Relaxed structures: Zn0.5Mg0.5S0.625Se0.375/Zn0.875Mg0.125Se on GaAs(001)

Each layer is strained to the substrate's lattice, and an alloy is one quasirandom cell.

A superlattice of the two layers (Mg13S15Se33Zn35), relaxed in r2SCAN:
96
Lattice="7.9917 0 0 0 7.9917 0 0 0 33.858" pbc="T T T"
Zn 3.99 0.012 0.704
Zn 0.077 3.986 0.714
Mg 3.923 3.991 0.687
Zn 0.016 0.012 0.763
S 5.978 0.046 2.002
S 2.023 7.986 2.036
S 1.954 4 2.125
Se 6.041 3.956 2.077
Zn 5.956 1.916 3.41
Zn 2.03 1.962 3.358
Zn 2.028 6.029 3.38
Mg 5.957 6.083 3.456
S 3.974 1.971 4.692
Se 0.016 1.922 4.781
S 3.912 6.017 4.776
Se 0.082 6.058 4.867
Mg 3.906 3.968 6.107
Mg 3.963 0.027 6.177
Zn 0.031 0.027 6.326
Mg 0.078 3.961 6.298
S 6.01 0.003 7.569
S 1.981 0.067 7.64
Se 5.931 4.002 7.641
S 2.053 3.934 7.712
Zn 2.041 1.966 9.027
Mg 2.044 6.028 9.022
Mg 5.939 1.918 9.076
Mg 5.946 6.083 9.09
S 3.913 1.915 10.438
Se 0.077 1.993 10.497
S 3.969 6.083 10.505
Se 0.025 6.004 10.569
Zn 3.95 0.028 11.847
Mg 3.893 3.979 11.764
Zn 0.035 0.029 11.96
Zn 0.084 3.973 11.952
S 5.958 0.075 13.129
S 2.023 0.005 13.235
Se 5.985 3.939 13.211
S 1.992 3.994 13.305
Zn 5.921 1.915 14.571
Zn 2.032 1.97 14.557
Zn 2.032 6.024 14.557
Mg 5.932 6.095 14.554
S 3.976 1.924 15.892
Se 7.981 1.977 15.942
S 3.932 6.071 15.93
Se 0.044 6.009 15.982
Mg 3.987 3.992 17.221
Zn 3.969 0.013 17.268
Zn 0.019 0.01 17.394
Zn 0.009 3.983 17.37
Se 5.96 7.99 18.741
Se 2.027 0.002 18.774
Se 1.985 3.993 18.788
Se 6.008 3.998 18.778
Zn 2.004 1.996 20.186
Zn 5.989 1.99 20.181
Zn 2.004 5.994 20.199
Zn 5.99 6.003 20.192
Se 0.007 1.992 21.59
Se 3.99 1.998 21.606
Se 0.002 5.995 21.614
Se 3.997 5.99 21.629
Zn 0.018 0.013 23.018
Zn 3.984 0.014 23.034
Zn 0.019 3.978 23.025
Zn 3.985 3.979 23.041
Se 6.007 0.044 24.414
Se 6.003 3.937 24.43
Se 1.997 3.994 24.487
Se 1.99 7.989 24.471
Zn 1.992 1.984 25.908
Zn 6.015 1.979 25.897
Zn 1.985 6.004 25.916
Mg 6.006 5.995 25.906
Se 4.006 1.95 27.313
Se 0.005 2.003 27.36
Se 0.051 5.979 27.417
Se 3.948 6.038 27.371
Zn 0.013 0.011 28.796
Zn 3.993 0.014 28.816
Zn 0.023 3.976 28.839
Mg 3.994 3.981 28.84
Se 1.989 0.009 30.236
Se 6.013 0.002 30.237
Se 1.95 3.99 30.336
Se 6.061 3.994 30.32
Zn 1.973 1.963 31.699
Zn 6.027 1.972 31.709
Zn 1.972 6.031 31.699
Zn 6.028 6.019 31.708
Se 3.99 1.942 33.07
Se 3.994 6.056 33.08
Se 0.019 1.979 33.163
Se 0.013 6.014 33.175
